Relaxed point defects in SiW3Bi2Sr2O16 (P-4)

Each is one defect in a periodic cell, named by the atoms that it adds and removes. Nearby atoms may have rearranged, and its site needn't be the most stable one. Unless it was free, the lattice is the bulk crystal's, which may come from another functional.

Cl in place of one O atom (Bi8ClO63Si4Sr8W12, charge +1), loosely relaxed in r2SCAN+rVV10:
96
Lattice="10.5699 0 0 0 10.5699 0 0 0 11.6544" pbc="T T T"
Si 5.271 0.05 0.04
Si 5.29 5.333 0.018
Sr 7.857 7.78 0.028
Sr 2.605 7.981 0.029
O 9.125 9.792 0.787
Cl 1.027 0.746 0.853
O 4.082 4.64 0.922
O 9.38 4.581 0.932
O 1.216 5.953 0.896
O 6.436 0.773 0.995
O 6.477 5.96 0.996
O 4.112 9.893 0.983
O 1.369 3.417 1.948
O 3.906 1.875 2.012
O 9.139 1.88 1.987
O 6.643 3.421 1.987
O 3.923 7.194 2
O 9.262 7.152 1.966
O 1.34 8.689 2.026
O 6.61 8.664 1.961
Bi 7.888 0.002 2.524
Bi 2.605 5.276 2.52
Bi 7.97 5.261 2.588
W 0.004 2.612 2.829
Bi 2.885 10.503 2.801
W 5.316 2.603 2.885
W 0.018 7.897 2.932
W 5.298 7.9 2.905
O 6.084 1.315 3.848
O 9.837 3.895 3.81
O 0.779 1.393 3.86
O 4.557 3.831 3.909
O 0.843 6.614 3.868
O 6.095 6.636 3.859
O 4.552 9.243 3.863
O 9.808 9.181 3.884
O 3.448 1.288 4.831
O 8.684 1.37 4.842
O 1.92 3.877 4.799
O 7.235 3.914 4.832
O 8.758 6.654 4.757
O 7.186 9.176 4.828
O 3.491 6.728 4.853
O 1.917 9.157 4.882
W 2.667 2.607 5.8
Sr 0.015 5.24 5.784
Sr 5.318 5.266 5.814
W 7.984 7.902 5.799
Sr 0 10.561 5.82
W 7.939 2.631 5.858
W 2.69 7.912 5.913
Sr 5.377 10.539 5.913
O 1.387 1.883 6.816
O 6.617 1.913 6.835
O 3.871 3.418 6.844
O 6.722 7.147 6.808
O 9.239 8.651 6.834
O 9.212 3.392 6.876
O 1.439 7.065 6.913
O 3.936 8.727 6.901
O 9.118 0.789 7.724
O 9.188 6.01 7.743
O 3.918 6.094 7.716
O 3.914 0.795 7.818
O 1.287 4.487 7.821
O 6.619 4.491 7.811
O 1.391 9.775 7.787
O 6.773 9.794 7.994
W 2.62 5.347 8.669
W 7.903 5.296 8.744
W 2.623 0.029 8.776
W 7.996 0.127 8.909
Bi 0.015 2.761 9.009
Bi 0.012 7.772 9.002
Bi 5.254 2.697 9.066
Bi 5.29 8.024 9.189
O 7.104 1.522 9.613
O 3.389 4.071 9.645
O 7.187 6.696 9.623
O 1.84 1.388 9.666
O 8.681 3.968 9.673
O 1.916 6.673 9.663
O 3.393 9.289 9.745
O 8.84 9.329 9.902
O 9.557 1.065 10.411
O 0.637 9.255 10.6
O 0.667 4.042 10.723
O 5.96 4.158 10.703
O 9.884 6.436 10.691
O 4.599 1.242 10.751
O 4.65 6.598 10.801
O 6.021 9.45 10.769
Si 9.969 10.194 11.113
Sr 7.892 2.705 11.648
Sr 2.754 2.766 11.61
Si 0 5.258 11.645

Cl in place of one O atom (Bi8ClO63Si4Sr8W12, charge -1), loosely relaxed in r2SCAN+rVV10:
96
Lattice="10.5699 0 0 0 10.5699 0 0 0 11.6544" pbc="T T T"
Si 5.254 5.321 0.021
Si 10.533 5.311 0.026
Sr 2.663 7.902 0.006
Sr 7.966 7.872 0.003
Si 5.494 10.538 0.014
Sr 2.622 2.652 0.064
Sr 8.087 2.671 0.13
O 1.454 0.573 0.816
O 6.72 0.674 0.871
O 4.012 4.641 0.877
O 9.264 4.718 0.898
O 9.579 9.834 0.941
O 1.153 5.985 0.957
O 6.389 6.058 0.969
O 4.455 9.666 0.966
O 4.127 1.821 1.892
O 1.343 3.346 2.022
O 6.615 3.403 1.995
O 3.907 7.189 1.959
O 9.219 7.153 1.98
O 1.419 8.653 1.978
O 6.859 8.723 1.983
O 9.452 1.942 2.144
Bi 8.188 0.113 2.525
Bi 2.667 5.309 2.549
Bi 7.921 5.303 2.616
Bi 2.772 10.517 2.566
W 5.348 8.03 2.698
W 0.015 7.935 2.843
W 5.305 2.646 2.964
W 0.155 2.806 3.273
O 4.426 4.004 3.743
O 0.977 1.074 3.834
O 6.014 6.791 3.787
O 9.804 9.206 3.817
O 4.63 9.252 3.774
O 6.192 1.433 3.944
O 9.518 4.034 3.922
O 0.717 6.712 3.907
O 3.471 1.361 4.448
O 1.555 3.974 4.473
O 8.931 1.51 4.807
O 6.983 3.919 4.765
O 3.325 6.642 4.824
O 8.581 6.673 4.852
O 1.944 9.225 4.86
O 7.227 9.286 4.992
W 1.975 2.228 5.14
W 7.912 2.696 5.721
Sr 5.27 5.396 5.732
Sr 5.227 0.073 5.825
Sr 10.518 5.34 5.852
W 2.645 7.92 5.862
W 7.877 7.922 5.92
Sr 10.421 10.384 5.881
O 1.099 1.789 6.601
Cl 3.664 3.267 6.649
O 6.754 1.836 6.748
O 9.021 3.524 6.845
O 3.982 8.628 6.819
O 1.354 7.182 6.874
O 6.588 7.156 6.916
O 9.203 8.573 6.932
O 6.524 4.507 7.821
O 3.872 6.051 7.773
O 9.133 6.06 7.795
O 1.42 9.785 7.798
O 6.664 9.799 7.833
O 3.906 0.63 7.91
O 9.152 0.668 7.935
O 1.23 4.538 7.901
W 7.865 5.239 8.737
W 2.611 5.262 8.765
W 2.616 10.518 8.888
W 7.87 10.518 8.924
Bi 0.003 7.899 9.092
Bi 5.288 7.908 9.068
Bi 10.547 2.648 9.174
Bi 5.323 2.61 9.309
O 1.911 1.44 9.652
O 3.376 3.941 9.716
O 8.636 3.919 9.689
O 1.909 6.614 9.71
O 7.162 6.581 9.7
O 3.463 9.157 9.746
O 8.751 9.153 9.733
O 7.22 1.432 9.759
O 0.82 9.447 10.58
O 6.203 9.493 10.561
O 4.602 6.491 10.689
O 9.921 6.525 10.723
O 4.645 1.154 10.847
O 9.968 1.22 10.81
O 0.619 4.062 10.788
O 5.979 4.079 10.814
Si 0.158 10.567 11.64

Cl in place of one O atom (Bi8ClO63Si4Sr8W12, atomic moments summing to 0.9 μB), loosely relaxed in r2SCAN+rVV10:
96
Lattice="10.5699 0 0 0 10.5699 0 0 0 11.6544" pbc="T T T"
Si 5.172 5.329 0.026
Si 10.494 5.326 0.018
Si 5.417 10.494 0.03
Sr 2.595 2.639 0.086
Sr 8.01 2.663 0.113
O 9.191 4.732 0.85
O 1.385 0.592 0.87
O 6.644 0.633 0.89
O 3.924 4.663 0.891
O 9.52 9.833 0.931
O 1.078 6.02 1
O 6.242 6.157 0.986
O 4.343 9.669 1.007
O 4.088 1.823 1.923
O 6.815 8.701 1.949
O 1.166 3.383 1.974
O 6.553 3.416 2.017
O 3.782 7.159 1.992
O 9.176 7.181 1.985
O 1.407 8.679 1.957
O 9.399 1.89 2.098
Bi 8.032 10.54 2.511
Bi 2.606 5.323 2.557
Bi 7.892 5.351 2.586
W 5.303 7.95 2.648
Bi 2.764 10.504 2.552
W 0.014 7.938 2.82
W 5.286 2.617 3.007
W 0 2.761 3.157
O 9.603 4.188 3.717
O 4.641 9.179 3.741
O 4.422 3.964 3.818
O 5.997 6.753 3.753
O 9.852 9.224 3.806
O 6.28 1.431 3.938
O 0.742 6.718 3.876
O 1.033 1.337 3.963
O 3.646 1.324 4.5
O 1.367 3.691 4.582
O 9.078 1.69 4.735
O 7.073 3.962 4.803
O 3.305 6.596 4.811
O 8.622 6.679 4.828
O 1.969 9.246 4.823
O 7.284 9.292 4.91
W 2.269 2.205 5.354
W 7.964 2.72 5.747
Sr 5.31 5.446 5.746
Sr 5.311 0 5.826
Sr 0.002 5.338 5.846
W 2.645 7.916 5.82
W 7.942 7.951 5.882
Sr 10.511 10.459 5.852
O 6.843 1.781 6.742
Cl 3.915 3.231 6.748
O 1.32 1.72 6.771
O 1.35 7.208 6.838
O 3.991 8.59 6.78
O 9.079 3.555 6.853
O 6.643 7.211 6.872
O 9.249 8.639 6.897
O 6.579 4.522 7.796
O 3.9 6.031 7.796
O 9.171 6.091 7.794
O 1.403 9.741 7.815
O 6.697 9.809 7.828
O 3.913 0.591 7.887
O 9.232 0.748 7.877
O 1.352 4.544 7.884
W 7.9 5.254 8.731
W 2.664 5.274 8.828
W 7.944 10.567 8.84
W 2.607 10.515 8.87
Bi 0.014 7.91 9.052
Bi 5.278 7.92 9.084
Bi 0.015 2.656 9.187
Bi 5.31 2.604 9.359
O 1.917 1.423 9.678
O 8.63 3.912 9.685
O 1.872 6.64 9.693
O 7.139 6.565 9.696
O 3.438 9.157 9.741
O 8.741 9.206 9.71
O 7.225 1.374 9.773
O 3.391 3.895 9.751
O 4.502 6.43 10.625
O 6.088 9.379 10.65
O 0.793 9.451 10.601
O 9.901 6.525 10.693
O 9.954 1.238 10.812
O 0.628 4.088 10.809
O 4.611 1.127 10.857
O 5.939 4.071 10.891
Sr 2.603 7.898 11.64
Sr 7.966 7.874 11.615
Si 0.118 10.566 11.646
